Relaxed crystal structures

UAl3 (Pm-3m), relaxed in PBE:
{"group": "Pm-3m", "cell": {"a": 4.273}, "sites": [["U", "1a", 0, 0, 0], ["Al", "3c", 0, 0.5, 0.5]]}

Pa4U (C2/m), relaxed in r2SCAN:
{"group": "C2/m", "cell": {"a": 8.412, "b": 5.5, "c": 5.462, "beta": 108.69}, "sites": [["U", "2a", 0, 0, 0], ["Pa", "4i", 0.8022, 0, 0.4044], ["Pa", "4i", 0.6015, 0, 0.8045]]}
